Relaxed crystal structures

Cs2RbYCl6 (Fm-3m), relaxed in r2SCAN+rVV10:
{"group": "Fm-3m", "cell": {"a": 11.309}, "sites": [["Cs", "8c", 0.25, 0.25, 0.25], ["Rb", "4a", 0, 0, 0], ["Y", "4b", 0.5, 0.5, 0.5], ["Cl", "24e", 0.2689, 0, 0]]}

LiTl2YCl6 (Fm-3m), relaxed in r2SCAN+rVV10:
{"group": "Fm-3m", "cell": {"a": 10.162}, "sites": [["Tl", "8c", 0.25, 0.25, 0.25], ["Li", "4a", 0, 0, 0], ["Y", "4b", 0.5, 0.5, 0.5], ["Cl", "24e", 0.2442, 0, 0]]}
